Relaxed structures from a DFT study of the step MoO2Cl2 → MoO2Cl* + Cl* on bare Si(100), with buckled dimers (p(2×2))

They can include metastable forms, forms that only their symmetry keeps from distorting, and reference structures, such as a clean host or a free molecule. Many lattices were held, and may come from another functional. Learned potentials proposed many of the starting structures, and made any amorphous part.

A slab (2 Cl, 16 H, 1 Mo, 2 O and 56 Si atoms), relaxed in r2SCAN+rVV10 with the first 32 atoms held:
77
Lattice="10.8715 0 0 0 10.8715 0 0 0 22" pbc="T T F"
H 0.814 0.797 4.757
H 6.227 0.815 4.75
H 1.92 1.904 4.757
H 7.338 1.927 4.75
H 3.515 3.532 4.757
H 8.969 3.509 4.75
H 4.622 4.638 4.757
H 10.08 4.62 4.75
H 6.25 6.233 4.757
H 0.791 6.251 4.75
H 7.356 7.339 4.757
H 1.903 7.362 4.75
H 3.533 8.945 4.75
H 8.951 8.968 4.757
H 4.644 10.056 4.75
H 10.057 10.074 4.757
Si 0 0 5.679
Si 5.436 0 5.679
Si 2.718 2.718 5.679
Si 8.154 2.718 5.679
Si 0 5.436 5.679
Si 5.436 5.436 5.679
Si 2.718 8.154 5.679
Si 8.154 8.154 5.679
Si 4.077 1.359 7.037
Si 9.513 1.359 7.037
Si 1.359 4.077 7.037
Si 6.795 4.077 7.037
Si 4.077 6.795 7.037
Si 9.513 6.795 7.037
Si 1.359 9.513 7.037
Si 6.795 9.513 7.037
Si 2.722 0.008 8.399
Si 8.141 0.006 8.392
Si 5.475 2.672 8.389
Si 10.841 2.759 8.395
Si 2.7 5.45 8.393
Si 8.185 5.415 8.388
Si 0.024 8.115 8.399
Si 5.397 8.19 8.384
Si 4.084 4.048 9.645
Si 6.797 6.81 9.628
Si 1.349 1.401 9.689
Si 9.507 9.491 9.675
Si 6.818 1.338 9.838
Si 9.52 4.095 9.85
Si 1.356 6.773 9.842
Si 4.057 9.534 9.819
Si 5.477 5.401 10.907
Si 2.703 2.777 11.033
Si 8.14 8.128 11.001
Si 10.865 10.869 10.98
Si 8.185 2.692 11.231
Si 2.701 8.177 11.205
Si 5.436 10.859 11.232
Si 0.005 5.434 11.288
Si 4.174 6.709 12.32
Si 6.743 4.129 12.431
Si 4.043 1.441 12.486
Si 9.675 1.355 12.525
Si 9.472 6.924 12.508
Si 6.808 9.403 12.524
Si 1.206 9.516 12.494
Si 1.395 3.984 12.593
Si 1.981 0.701 13.261
Si 8.893 10.159 13.259
Si 4.922 3.272 13.628
Si 3.259 5.005 13.66
Si 7.682 5.904 13.651
Si 5.921 7.547 13.706
Si 10.44 8.57 13.93
Si 0.439 2.288 13.978
O 3.226 5.699 15.185
Cl 3.337 9.283 15.405
Cl 8.178 5.318 15.574
Mo 4.312 7.221 15.586
O 5.295 7.118 16.926

A slab (2 Cl, 16 H, 1 Mo, 2 O and 56 Si atoms), relaxed in rev-vdW-DF2 with the first 32 atoms held:
77
Lattice="10.8715 0 0 0 10.8715 0 0 0 22" pbc="T T F"
H 0.814 0.797 4.757
H 6.227 0.815 4.75
H 1.92 1.904 4.757
H 7.338 1.927 4.75
H 3.515 3.532 4.757
H 8.969 3.509 4.75
H 4.622 4.638 4.757
H 10.08 4.62 4.75
H 6.25 6.233 4.757
H 0.791 6.251 4.75
H 7.356 7.339 4.757
H 1.903 7.362 4.75
H 3.533 8.945 4.75
H 8.951 8.968 4.757
H 4.644 10.056 4.75
H 10.057 10.074 4.757
Si 0 0 5.679
Si 5.436 0 5.679
Si 2.718 2.718 5.679
Si 8.154 2.718 5.679
Si 0 5.436 5.679
Si 5.436 5.436 5.679
Si 2.718 8.154 5.679
Si 8.154 8.154 5.679
Si 4.077 1.359 7.037
Si 9.513 1.359 7.037
Si 1.359 4.077 7.037
Si 6.795 4.077 7.037
Si 4.077 6.795 7.037
Si 9.513 6.795 7.037
Si 1.359 9.513 7.037
Si 6.795 9.513 7.037
Si 2.721 0.01 8.412
Si 8.142 0.006 8.403
Si 5.475 2.672 8.403
Si 10.842 2.759 8.408
Si 2.702 5.449 8.406
Si 8.184 5.415 8.4
Si 0.025 8.115 8.412
Si 5.396 8.191 8.397
Si 1.35 1.401 9.718
Si 4.083 4.046 9.673
Si 6.798 6.811 9.653
Si 9.507 9.493 9.701
Si 4.056 9.535 9.838
Si 6.82 1.337 9.857
Si 9.519 4.096 9.869
Si 1.358 6.771 9.862
Si 5.477 5.4 10.944
Si 8.141 8.131 11.037
Si 10.865 10.869 11.017
Si 2.701 2.78 11.077
Si 2.702 8.177 11.233
Si 8.187 2.69 11.26
Si 0.006 5.433 11.316
Si 5.437 10.859 11.257
Si 4.173 6.713 12.366
Si 4.053 1.438 12.532
Si 6.744 4.121 12.475
Si 9.487 6.933 12.549
Si 1.204 9.504 12.537
Si 9.681 1.368 12.572
Si 1.376 3.976 12.643
Si 6.805 9.407 12.566
Si 1.981 0.697 13.314
Si 8.902 10.158 13.305
Si 4.932 3.264 13.707
Si 3.25 5 13.702
Si 7.693 5.904 13.692
Si 5.92 7.551 13.771
Si 10.458 8.556 14.022
Si 0.424 2.298 14.078
O 3.206 5.703 15.247
Cl 3.293 9.292 15.448
Cl 8.213 5.297 15.624
Mo 4.29 7.233 15.629
O 5.271 7.135 16.986

A slab (2 Cl, 16 H, 1 Mo, 2 O and 56 Si atoms), relaxed in PBEsol with the first 32 atoms held:
77
Lattice="10.8715 0 0 0 10.8715 0 0 0 22" pbc="T T F"
H 0.814 0.797 4.757
H 6.227 0.815 4.75
H 1.92 1.904 4.757
H 7.338 1.927 4.75
H 3.515 3.532 4.757
H 8.969 3.509 4.75
H 4.622 4.638 4.757
H 10.08 4.62 4.75
H 6.25 6.233 4.757
H 0.791 6.251 4.75
H 7.356 7.339 4.757
H 1.903 7.362 4.75
H 3.533 8.945 4.75
H 8.951 8.968 4.757
H 4.644 10.056 4.75
H 10.057 10.074 4.757
Si 0 0 5.679
Si 5.436 0 5.679
Si 2.718 2.718 5.679
Si 8.154 2.718 5.679
Si 0 5.436 5.679
Si 5.436 5.436 5.679
Si 2.718 8.154 5.679
Si 8.154 8.154 5.679
Si 4.077 1.359 7.037
Si 9.513 1.359 7.037
Si 1.359 4.077 7.037
Si 6.795 4.077 7.037
Si 4.077 6.795 7.037
Si 9.513 6.795 7.037
Si 1.359 9.513 7.037
Si 6.795 9.513 7.037
Si 2.72 0.01 8.397
Si 8.142 0.006 8.39
Si 5.477 2.672 8.39
Si 10.839 2.762 8.395
Si 2.703 5.447 8.394
Si 8.181 5.416 8.388
Si 0.028 8.112 8.4
Si 5.394 8.192 8.384
Si 6.793 6.811 9.633
Si 1.35 1.403 9.692
Si 4.086 4.046 9.653
Si 9.507 9.489 9.676
Si 6.823 1.34 9.833
Si 9.518 4.1 9.846
Si 1.359 6.767 9.841
Si 4.054 9.535 9.813
Si 5.474 5.402 10.924
Si 2.706 2.772 11.045
Si 8.14 8.13 11.005
Si 10.865 10.869 10.979
Si 8.191 2.693 11.224
Si 2.698 8.18 11.198
Si 5.442 10.857 11.215
Si 0.004 5.433 11.285
Si 4.168 6.723 12.335
Si 6.758 4.132 12.434
Si 4.061 1.429 12.484
Si 9.69 1.373 12.519
Si 9.491 6.941 12.509
Si 6.805 9.408 12.515
Si 1.198 9.501 12.488
Si 1.368 3.962 12.586
Si 1.979 0.7 13.222
Si 8.911 10.156 13.196
Si 4.92 3.28 13.604
Si 3.239 4.983 13.634
Si 7.692 5.921 13.647
Si 5.927 7.556 13.71
Si 0.439 2.28 14.008
Si 10.445 8.578 13.956
O 3.176 5.643 15.188
Cl 3.184 9.178 15.319
Mo 4.254 7.182 15.487
Cl 8.18 5.352 15.583
O 5.186 7.137 16.873
